Relaxed structures: amorphous Hf0.8Ho0.2O1.9 on GaN

The learned potential PET-MAD made the insulator by melting and quenching. DFT then relaxed each cell, the stacks only partly.

A periodic stack with two interfaces, and hydrogen caps where the channel is cut (Ga120H18Hf32Ho8N120O85), relaxed in r2SCAN:
383
Lattice="9.5674 5.5237 0 -9.5674 5.5237 0 0 0 45.8132" pbc="T T T"
Ga -0.011 0.061 0
Ga -4.822 2.856 -0.002
Ga 6.328 5.585 0.026
Ga 1.6 8.315 0.029
Ga 4.776 2.811 0.063
Ga -3.181 5.59 0.069
Ga 3.151 5.563 0.089
Ga -1.615 8.335 0.053
N -3.231 1.905 0.608
N -0.055 1.906 0.606
N 3.17 1.882 0.624
N -7.988 4.641 0.628
N -1.584 4.651 0.625
N 7.941 4.663 0.648
N -0.011 7.397 0.61
N 1.57 4.615 0.653
N -4.803 4.693 0.655
N 4.759 4.651 0.673
N -3.198 7.421 0.686
N 3.195 7.41 0.673
Ga 3.183 1.843 2.583
Ga -3.192 1.854 2.577
Ga -0.011 1.854 2.567
Ga -7.974 4.609 2.584
Ga -4.79 4.618 2.595
Ga -1.587 4.606 2.578
Ga 1.587 4.599 2.593
Ga 4.783 4.61 2.613
Ga 7.97 4.613 2.594
Ga -3.19 7.371 2.619
Ga 0 7.364 2.582
Ga 3.194 7.373 2.609
N 0 0 3.237
N -4.784 2.762 3.237
N -1.595 2.762 3.237
N 1.595 2.762 3.237
N 4.784 2.762 3.237
N -6.378 5.524 3.237
N -3.189 5.524 3.237
N 0 5.524 3.237
N 3.189 5.524 3.237
N 6.378 5.524 3.237
N -1.595 8.286 3.237
N 1.595 8.286 3.237
Ga 0 0 5.194
Ga -4.784 2.762 5.194
Ga -1.595 2.762 5.194
Ga 1.595 2.762 5.194
Ga 4.784 2.762 5.194
Ga -6.378 5.524 5.194
Ga -3.189 5.524 5.194
Ga 0 5.524 5.194
Ga 3.189 5.524 5.194
Ga 6.378 5.524 5.194
Ga -1.595 8.286 5.194
Ga 1.595 8.286 5.194
N -3.189 1.841 5.835
N 0 1.841 5.835
N 3.189 1.841 5.835
N -7.973 4.603 5.835
N -4.784 4.603 5.835
N -1.595 4.603 5.835
N 1.595 4.603 5.835
N 4.784 4.603 5.835
N 7.973 4.603 5.835
N -3.189 7.365 5.835
N 0 7.365 5.835
N 3.189 7.365 5.835
Ga -3.189 1.841 7.792
Ga 0 1.841 7.792
Ga 3.189 1.841 7.792
Ga -7.973 4.603 7.792
Ga -4.784 4.603 7.792
Ga -1.595 4.603 7.792
Ga 1.595 4.603 7.792
Ga 4.784 4.603 7.792
Ga 7.973 4.603 7.792
Ga -3.189 7.365 7.792
Ga 0 7.365 7.792
Ga 3.189 7.365 7.792
N 0 0 8.432
N -4.784 2.762 8.432
N -1.595 2.762 8.432
N 1.595 2.762 8.432
N 4.784 2.762 8.432
N -6.378 5.524 8.432
N -3.189 5.524 8.432
N 0 5.524 8.432
N 3.189 5.524 8.432
N 6.378 5.524 8.432
N -1.595 8.286 8.432
N 1.595 8.286 8.432
Ga 0 0 10.389
Ga -4.784 2.762 10.389
Ga -1.595 2.762 10.389
Ga 1.595 2.762 10.389
Ga 4.784 2.762 10.389
Ga -6.378 5.524 10.389
Ga -3.189 5.524 10.389
Ga 0 5.524 10.389
Ga 3.189 5.524 10.389
Ga 6.378 5.524 10.389
Ga -1.595 8.286 10.389
Ga 1.595 8.286 10.389
N -3.189 1.841 11.029
N 0 1.841 11.029
N 3.189 1.841 11.029
N -7.973 4.603 11.029
N -4.784 4.603 11.029
N -1.595 4.603 11.029
N 1.595 4.603 11.029
N 4.784 4.603 11.029
N 7.973 4.603 11.029
N -3.189 7.365 11.029
N 0 7.365 11.029
N 3.189 7.365 11.029
H -3.189 1.841 12.049
H 0 1.841 12.049
H 3.189 1.841 12.049
H -7.973 4.603 12.049
H -1.595 4.603 12.049
H 4.784 4.603 12.049
H -3.189 7.365 12.049
H 0 7.365 12.049
H 3.189 7.365 12.049
H -3.189 1.841 16.009
H 0 1.841 16.009
H 3.189 1.841 16.009
H -7.973 4.603 16.009
H -1.595 4.603 16.009
H 4.784 4.603 16.009
H -3.189 7.365 16.009
H 0 7.365 16.009
H 3.189 7.365 16.009
N -3.189 1.841 17.029
N 0 1.841 17.029
N 3.189 1.841 17.029
N -7.973 4.603 17.029
N -4.784 4.603 17.029
N -1.595 4.603 17.029
N 1.595 4.603 17.029
N 4.784 4.603 17.029
N 7.973 4.603 17.029
N -3.189 7.365 17.029
N 0 7.365 17.029
N 3.189 7.365 17.029
Ga 0 0 17.669
Ga -4.784 2.762 17.669
Ga -1.595 2.762 17.669
Ga 1.595 2.762 17.669
Ga 4.784 2.762 17.669
Ga -6.378 5.524 17.669
Ga -3.189 5.524 17.669
Ga 0 5.524 17.669
Ga 3.189 5.524 17.669
Ga 6.378 5.524 17.669
Ga -1.595 8.286 17.669
Ga 1.595 8.286 17.669
N 0 0 19.626
N -4.784 2.762 19.626
N -1.595 2.762 19.626
N 1.595 2.762 19.626
N 4.784 2.762 19.626
N -6.378 5.524 19.626
N -3.189 5.524 19.626
N 0 5.524 19.626
N 3.189 5.524 19.626
N 6.378 5.524 19.626
N -1.595 8.286 19.626
N 1.595 8.286 19.626
Ga -3.189 1.841 20.266
Ga 0 1.841 20.266
Ga 3.189 1.841 20.266
Ga -7.973 4.603 20.266
Ga -4.784 4.603 20.266
Ga -1.595 4.603 20.266
Ga 1.595 4.603 20.266
Ga 4.784 4.603 20.266
Ga 7.973 4.603 20.266
Ga -3.189 7.365 20.266
Ga 0 7.365 20.266
Ga 3.189 7.365 20.266
N -3.189 1.841 22.223
N 0 1.841 22.223
N 3.189 1.841 22.223
N -7.973 4.603 22.223
N -4.784 4.603 22.223
N -1.595 4.603 22.223
N 1.595 4.603 22.223
N 4.784 4.603 22.223
N 7.973 4.603 22.223
N -3.189 7.365 22.223
N 0 7.365 22.223
N 3.189 7.365 22.223
Ga 0 0 22.863
Ga -4.784 2.762 22.863
Ga -1.595 2.762 22.863
Ga 1.595 2.762 22.863
Ga 4.784 2.762 22.863
Ga -6.378 5.524 22.863
Ga -3.189 5.524 22.863
Ga 0 5.524 22.863
Ga 3.189 5.524 22.863
Ga 6.378 5.524 22.863
Ga -1.595 8.286 22.863
Ga 1.595 8.286 22.863
N 0 0 24.82
N -4.784 2.762 24.82
N -1.595 2.762 24.82
N 1.595 2.762 24.82
N 4.784 2.762 24.82
N -6.378 5.524 24.82
N -3.189 5.524 24.82
N 0 5.524 24.82
N 3.189 5.524 24.82
N 6.378 5.524 24.82
N -1.595 8.286 24.82
N 1.595 8.286 24.82
Ga -1.596 4.607 25.449
Ga 1.594 4.589 25.438
Ga 4.786 4.586 25.434
Ga 3.184 7.376 25.445
Ga 6.37 7.365 25.441
Ga 0.01 1.827 25.458
Ga -4.78 4.616 25.509
Ga -6.375 7.352 25.489
Ga -3.18 7.356 25.49
Ga 0 7.371 25.496
Ga -1.581 10.114 25.476
Ga 1.601 10.122 25.5
N 0.025 1.771 27.396
N 1.628 4.545 27.366
N 4.8 4.528 27.367
N -1.558 4.564 27.38
N -6.36 7.298 27.442
N -3.16 7.298 27.437
N 6.359 7.337 27.393
N 3.192 7.368 27.384
N -1.57 10.067 27.429
N -4.751 4.603 27.498
N 0.007 7.342 27.466
N 1.616 10.079 27.452
Ga -1.56 2.709 27.918
Ga 3.215 5.502 27.897
Ga 6.393 5.461 27.934
Ga 0.044 5.473 27.987
Ga -4.76 8.198 28.048
Ga 4.768 8.274 28.022
Ga 1.613 2.715 28.067
Ga 1.607 8.247 28.124
Ga 0.011 10.987 28.107
Ga -6.379 5.481 28.179
Ga -3.106 5.476 28.159
Ga -1.615 8.232 28.167
O 3.302 5.597 29.719
O -1.675 2.659 29.758
O 0.236 5.232 29.806
O 6.24 5.515 29.773
O 1.586 2.457 29.863
O -4.639 8.23 29.898
O 0.09 10.808 29.95
O -6.541 5.285 30.04
O -2.709 5.426 29.974
O 1.693 8.088 30.008
O -1.704 8.2 30.005
O 4.739 8.288 29.956
Hf 4.729 4.47 30.799
Hf 6.296 7.337 30.772
Hf -1.243 4.304 30.986
Hf 1.352 0.957 31.056
Hf 1.757 5.912 31.085
Hf 3.196 9.077 31.232
Ho -0.212 8.953 31.291
Ho -3.117 7.169 31.512
O 2.992 4.479 31.911
O 0.36 6.994 31.939
O -2.686 3.171 32.036
O 5.377 6.151 32.111
O -0.19 1.632 32.182
O 1.598 10.069 32.206
O 5.657 3.564 32.332
O 0.455 4.474 32.321
O 2.874 7.339 32.42
O -1.923 5.51 32.458
O 2.426 1.551 32.821
O -5.433 4.284 32.84
O -1.465 7.998 33.148
Hf 2.077 3.534 33.44
O 7.796 5.168 33.409
O -4.107 6.427 33.493
Hf -0.314 6.117 33.651
Ho -3.295 4.285 33.79
Hf 5.688 5.036 33.77
Hf -6.913 5.284 33.96
Hf -0.765 1.337 34.054
O 3.928 3.724 34.269
O 1.631 5.394 34.404
O -2.424 2.286 34.497
Hf 2.699 7.162 34.506
Hf -0.929 9.197 34.636
O -8.867 5.148 34.746
O 0.629 7.728 34.679
O 0.605 2.819 34.84
Hf -4.553 7.633 34.9
O -1.522 5.143 35.082
O 4.655 6.266 35.109
O -3.039 9.168 35.098
O 3.071 9.137 35.194
O -6.252 6.645 35.416
O 8.262 5.94 35.962
O -3.916 3.891 36.399
O -3.292 6.867 36.453
O 2.635 6.938 36.587
Ho 6.572 7.247 36.561
Hf 0.397 3.535 36.703
O -0.913 8.808 36.678
O 4.528 3.244 36.94
Hf -2.387 5.109 37.01
Hf 0.15 10.778 37.117
Hf -5.884 3.509 37.218
O 1.071 1.568 37.308
O -1.433 3.163 37.289
Hf -2.912 8.763 37.277
O -0.192 5.491 37.406
Hf 3.113 1.842 37.533
Hf 3.97 5.348 37.491
O 6.186 5.208 37.596
O 2.18 3.905 37.698
O -5.748 5.473 37.749
Hf 0.955 7.132 37.744
O 1.467 9.253 37.743
O 4.756 7.314 37.939
O 8.768 5.199 38.807
O -2.669 5.516 38.996
O 2.405 6.296 38.952
O -2.801 8.568 39.191
O 3.489 8.982 39.298
O 4.405 4.924 39.392
O -0.024 7.525 39.444
O -6.24 7.423 39.479
Hf 6.932 4.901 39.891
Ho -5.229 5.415 39.93
Hf 4.185 7.167 40.049
Ho 2.47 4.079 40.111
Ho 0.829 9.484 40.124
Hf -1.16 5.993 40.297
O 6.071 6.625 40.479
O 0.705 5.297 41.246
O -0.958 10.225 41.24
O 1.044 2.452 41.3
O -7.152 5.294 41.347
O -4.919 3.419 41.519
O -1.874 4.359 41.467
O 3.415 5.923 41.619
O 1.873 8.144 41.559
O -1.695 7.177 41.664
O 6.213 3.946 41.847
O 3.529 3.212 41.898
O -4.337 5.992 41.878
Hf 2.402 1.641 42.427
Ho -0.14 3.669 42.659
Hf 1.701 6.459 42.732
Hf -6.539 3.863 42.779
Hf -3.384 4.149 42.758
Hf 4.561 4.678 42.847
Hf -3.291 7.434 42.776
Hf 7.914 4.706 43.083
O 1.479 2.643 43.939
O -1.937 3.111 43.892
O 0.293 5.517 43.915
O -6.63 5.604 43.911
O 4.884 2.932 44.032
O -4.904 3.303 44.014
O 6.217 5.534 43.953
O 9.381 5.57 43.997
O -3.073 5.775 44.039
O 1.844 8.16 44.012
O -1.782 8.47 44.01
O 3.121 5.545 44.054
Ga -1.661 2.826 45.729
Ga 1.57 2.785 45.778
Ga -6.406 5.58 45.769
Ga 0.011 5.556 45.755

A periodic stack with two interfaces, and hydrogen caps where the channel is cut (Ga120H18Hf32Ho8N120O85), relaxed in r2SCAN:
383
Lattice="9.5674 5.5237 0 -9.5674 5.5237 0 0 0 47.1953" pbc="T T T"
Ga -6.377 5.525 0.011
Ga -3.17 5.495 0.002
Ga 1.591 8.241 0.008
Ga -0.003 10.985 -0.004
Ga 1.645 2.751 0.096
Ga -1.575 8.244 0.127
Ga -4.725 8.254 0.099
N -3.15 1.868 0.614
N -4.773 4.599 0.634
N -1.558 4.557 0.585
N 1.603 4.604 0.62
N 4.791 4.593 0.647
N 7.956 4.597 0.629
N 0.028 7.302 0.649
N 3.207 7.344 0.612
N 1.588 10.083 0.636
N 0.058 1.775 0.653
N -6.338 7.35 0.685
N -3.154 7.313 0.707
Ga 0.004 1.831 2.602
Ga -3.183 1.85 2.572
Ga -4.781 4.603 2.585
Ga -1.584 4.598 2.558
Ga 1.592 4.613 2.577
Ga 4.782 4.608 2.591
Ga 7.968 4.61 2.592
Ga 0.01 7.348 2.594
Ga -6.372 7.361 2.617
Ga -3.187 7.354 2.63
Ga 3.191 7.362 2.577
Ga 1.591 10.121 2.588
N 0 0 3.237
N -4.784 2.762 3.237
N -1.595 2.762 3.237
N 1.595 2.762 3.237
N 4.784 2.762 3.237
N -6.378 5.524 3.237
N -3.189 5.524 3.237
N 0 5.524 3.237
N 3.189 5.524 3.237
N 6.378 5.524 3.237
N -1.595 8.286 3.237
N 1.595 8.286 3.237
Ga 0 0 5.194
Ga -4.784 2.762 5.194
Ga -1.595 2.762 5.194
Ga 1.595 2.762 5.194
Ga 4.784 2.762 5.194
Ga -6.378 5.524 5.194
Ga -3.189 5.524 5.194
Ga 0 5.524 5.194
Ga 3.189 5.524 5.194
Ga 6.378 5.524 5.194
Ga -1.595 8.286 5.194
Ga 1.595 8.286 5.194
N -3.189 1.841 5.835
N 0 1.841 5.835
N 3.189 1.841 5.835
N -7.973 4.603 5.835
N -4.784 4.603 5.835
N -1.595 4.603 5.835
N 1.595 4.603 5.835
N 4.784 4.603 5.835
N 7.973 4.603 5.835
N -3.189 7.365 5.835
N 0 7.365 5.835
N 3.189 7.365 5.835
Ga -3.189 1.841 7.792
Ga 0 1.841 7.792
Ga 3.189 1.841 7.792
Ga -7.973 4.603 7.792
Ga -4.784 4.603 7.792
Ga -1.595 4.603 7.792
Ga 1.595 4.603 7.792
Ga 4.784 4.603 7.792
Ga 7.973 4.603 7.792
Ga -3.189 7.365 7.792
Ga 0 7.365 7.792
Ga 3.189 7.365 7.792
N 0 0 8.432
N -4.784 2.762 8.432
N -1.595 2.762 8.432
N 1.595 2.762 8.432
N 4.784 2.762 8.432
N -6.378 5.524 8.432
N -3.189 5.524 8.432
N 0 5.524 8.432
N 3.189 5.524 8.432
N 6.378 5.524 8.432
N -1.595 8.286 8.432
N 1.595 8.286 8.432
Ga 0 0 10.389
Ga -4.784 2.762 10.389
Ga -1.595 2.762 10.389
Ga 1.595 2.762 10.389
Ga 4.784 2.762 10.389
Ga -6.378 5.524 10.389
Ga -3.189 5.524 10.389
Ga 0 5.524 10.389
Ga 3.189 5.524 10.389
Ga 6.378 5.524 10.389
Ga -1.595 8.286 10.389
Ga 1.595 8.286 10.389
N -3.189 1.841 11.029
N 0 1.841 11.029
N 3.189 1.841 11.029
N -7.973 4.603 11.029
N -4.784 4.603 11.029
N -1.595 4.603 11.029
N 1.595 4.603 11.029
N 4.784 4.603 11.029
N 7.973 4.603 11.029
N -3.189 7.365 11.029
N 0 7.365 11.029
N 3.189 7.365 11.029
H -3.189 1.841 12.049
H 0 1.841 12.049
H 3.189 1.841 12.049
H -7.973 4.603 12.049
H -1.595 4.603 12.049
H 4.784 4.603 12.049
H -3.189 7.365 12.049
H 0 7.365 12.049
H 3.189 7.365 12.049
H -3.189 1.841 16.009
H 0 1.841 16.009
H 3.189 1.841 16.009
H -7.973 4.603 16.009
H -1.595 4.603 16.009
H 4.784 4.603 16.009
H -3.189 7.365 16.009
H 0 7.365 16.009
H 3.189 7.365 16.009
N -3.189 1.841 17.029
N 0 1.841 17.029
N 3.189 1.841 17.029
N -7.973 4.603 17.029
N -4.784 4.603 17.029
N -1.595 4.603 17.029
N 1.595 4.603 17.029
N 4.784 4.603 17.029
N 7.973 4.603 17.029
N -3.189 7.365 17.029
N 0 7.365 17.029
N 3.189 7.365 17.029
Ga 0 0 17.669
Ga -4.784 2.762 17.669
Ga -1.595 2.762 17.669
Ga 1.595 2.762 17.669
Ga 4.784 2.762 17.669
Ga -6.378 5.524 17.669
Ga -3.189 5.524 17.669
Ga 0 5.524 17.669
Ga 3.189 5.524 17.669
Ga 6.378 5.524 17.669
Ga -1.595 8.286 17.669
Ga 1.595 8.286 17.669
N 0 0 19.626
N -4.784 2.762 19.626
N -1.595 2.762 19.626
N 1.595 2.762 19.626
N 4.784 2.762 19.626
N -6.378 5.524 19.626
N -3.189 5.524 19.626
N 0 5.524 19.626
N 3.189 5.524 19.626
N 6.378 5.524 19.626
N -1.595 8.286 19.626
N 1.595 8.286 19.626
Ga -3.189 1.841 20.266
Ga 0 1.841 20.266
Ga 3.189 1.841 20.266
Ga -7.973 4.603 20.266
Ga -4.784 4.603 20.266
Ga -1.595 4.603 20.266
Ga 1.595 4.603 20.266
Ga 4.784 4.603 20.266
Ga 7.973 4.603 20.266
Ga -3.189 7.365 20.266
Ga 0 7.365 20.266
Ga 3.189 7.365 20.266
N -3.189 1.841 22.223
N 0 1.841 22.223
N 3.189 1.841 22.223
N -7.973 4.603 22.223
N -4.784 4.603 22.223
N -1.595 4.603 22.223
N 1.595 4.603 22.223
N 4.784 4.603 22.223
N 7.973 4.603 22.223
N -3.189 7.365 22.223
N 0 7.365 22.223
N 3.189 7.365 22.223
Ga 0 0 22.863
Ga -4.784 2.762 22.863
Ga -1.595 2.762 22.863
Ga 1.595 2.762 22.863
Ga 4.784 2.762 22.863
Ga -6.378 5.524 22.863
Ga -3.189 5.524 22.863
Ga 0 5.524 22.863
Ga 3.189 5.524 22.863
Ga 6.378 5.524 22.863
Ga -1.595 8.286 22.863
Ga 1.595 8.286 22.863
N 0 0 24.82
N -4.784 2.762 24.82
N -1.595 2.762 24.82
N 1.595 2.762 24.82
N 4.784 2.762 24.82
N -6.378 5.524 24.82
N -3.189 5.524 24.82
N 0 5.524 24.82
N 3.189 5.524 24.82
N 6.378 5.524 24.82
N -1.595 8.286 24.82
N 1.595 8.286 24.82
Ga 3.189 7.377 25.45
Ga -3.191 1.845 25.46
Ga -0.003 1.842 25.476
Ga 3.193 1.853 25.499
Ga -7.977 4.612 25.459
Ga -4.784 4.615 25.468
Ga -1.603 4.601 25.47
Ga 1.586 4.602 25.46
Ga 4.782 4.597 25.476
Ga 7.973 4.606 25.467
Ga -3.192 7.371 25.483
Ga -0.005 7.362 25.466
N -3.218 1.862 27.397
N -0.019 1.854 27.437
N -8.001 4.643 27.397
N -1.64 4.598 27.41
N 1.561 4.619 27.404
N 4.747 4.612 27.427
N 7.954 4.624 27.412
N -4.793 4.665 27.419
N -3.191 7.4 27.441
N -0.021 7.364 27.416
N 3.176 7.432 27.392
N 3.185 1.892 27.473
Ga -4.782 2.818 28.013
Ga 6.334 5.54 28.042
Ga 3.149 5.578 27.972
Ga 1.554 8.328 28.002
Ga -1.635 2.762 28.064
Ga 1.562 2.799 28.061
Ga -6.4 5.548 28.066
Ga -0.043 5.524 28.069
Ga 9.538 5.529 28.063
Ga -3.19 5.562 28.064
Ga -1.59 8.318 28.055
Ga 4.802 2.79 28.162
O -0.232 5.225 29.842
O 6.4 5.608 29.845
O 3.017 5.775 29.788
O 1.501 8.396 29.848
O -1.648 2.604 29.929
O -4.839 3.002 29.867
O -6.594 5.614 29.879
O -1.524 8.32 29.917
O 1.422 2.806 29.982
O 9.5 5.527 29.965
O -3.205 5.681 29.95
O -4.567 8.376 30.024
Hf 3.13 7.545 30.888
Hf 7.747 6.284 31.032
Hf -7.914 6.434 31
Hf -0.185 3.77 31.087
Hf -2.977 7.487 31.129
Ho 3.359 4.125 31.228
Hf -3.809 4.233 31.326
Hf 0.029 8.82 31.364
O -0.237 1.787 32.135
O 2.927 2.046 32.132
O 3.853 6.057 32.126
O 1.567 7.766 32.23
O -1.492 10.104 32.208
O -5.276 3.202 32.302
O -2.028 3.877 32.279
O 1.225 4.606 32.256
O -4.074 5.991 32.3
O -1.124 7.378 32.278
O -8.386 4.981 32.354
O 6.547 6.728 32.709
O -3.937 8.681 32.659
Hf -5.219 7.24 33.508
Ho 0.81 6.256 33.551
Hf 4.508 7.181 33.702
Hf 6.719 4.691 33.794
Hf -1.769 2.541 33.947
Hf 0.765 0.455 34.105
O 0.183 2.386 34.589
O -6.874 6.339 34.581
O 2.8 6.725 34.602
O -3.802 2.941 34.723
O 5.079 5.469 34.662
O 7.954 6.107 34.805
O 3.886 3.137 34.872
O -4.121 6.529 35.26
O -1.65 4.016 35.372
O 1.1 5.052 35.408
O -2.285 9.124 35.369
O 0.479 10.154 35.428
Hf 3.172 4.925 35.649
Hf -3.627 4.516 36.069
Hf 0.176 3.487 36.364
Hf -6.06 7.027 36.355
O -5.57 4.994 36.691
Hf 8.534 5.064 36.702
O 2.263 3.251 36.837
Hf -2.914 7.766 36.782
O 0.058 1.466 37.13
O 3.808 5.525 37.412
O -2.635 5.865 37.362
O -4.672 8.166 37.497
O -3.845 3.489 37.809
O -1.698 8.817 37.891
O -0.747 4.014 38.012
O 7.171 5.757 38.216
O -6.678 6.604 38.253
O 0.222 10.296 38.351
Ho 5.204 6.774 38.647
Hf -5.671 4.598 38.718
Ho 3.363 3.681 38.77
Hf 0.963 1.047 38.878
Hf -2.266 4.6 39.067
O 3.55 8.308 39.506
O 1.303 2.978 39.676
Hf -1.386 9.963 39.658
O -4.256 5.432 39.8
O 4.631 5.079 39.929
O -2.601 2.848 40.137
O -7.046 5.231 40.272
O -1.222 5.711 40.33
O -0.333 0.768 40.455
O -2.695 8.417 40.495
O -0.019 8.706 40.624
O 3.552 2.961 40.973
O 6.944 5.43 41.184
Ho 2.139 8.841 41.228
Hf 5.415 4.032 41.442
Hf -1.86 1.71 41.466
Ho -5.413 6.26 41.499
Hf -1.267 7.293 41.478
Hf 1.538 3.102 41.629
O -5.547 4.475 42.611
O -0.316 2.628 42.675
O 1.837 4.655 42.811
O -2.214 6.048 42.912
O 0.344 7.34 42.917
O -4.446 7.81 42.872
O 2.179 1.782 42.985
O -3.024 2.256 43.109
O 4.748 4.996 43.054
O -1.875 8.753 43.075
O 1.357 9.886 43.149
O 3.132 7.452 43.239
Ho -1.882 4.19 44.042
Ho 3.555 3.4 44.129
Hf 1.608 6.23 44.06
Hf 5.08 6.734 44.053
Hf -0.177 9.037 44.128
Hf -6.453 3.91 44.223
Hf -2.999 7.382 44.275
Hf 0.558 1.617 44.371
O 0.072 5.43 45.19
O -1.01 2.619 45.337
O -3.031 5.546 45.345
O 3.162 5.474 45.277
O 1.456 8.18 45.301
O 4.592 8.357 45.326
O -0.05 10.921 45.259
O 1.792 2.679 45.439
O -6.538 5.468 45.404
O 6.14 5.841 45.395
O -4.51 8.173 45.474
O -1.502 8.17 45.493
Ga 0.01 5.484 47.063
Ga -1.503 2.699 47.16
Ga -4.767 2.767 47.181
Ga 3.212 5.5 47.158
Ga 6.365 5.536 47.157
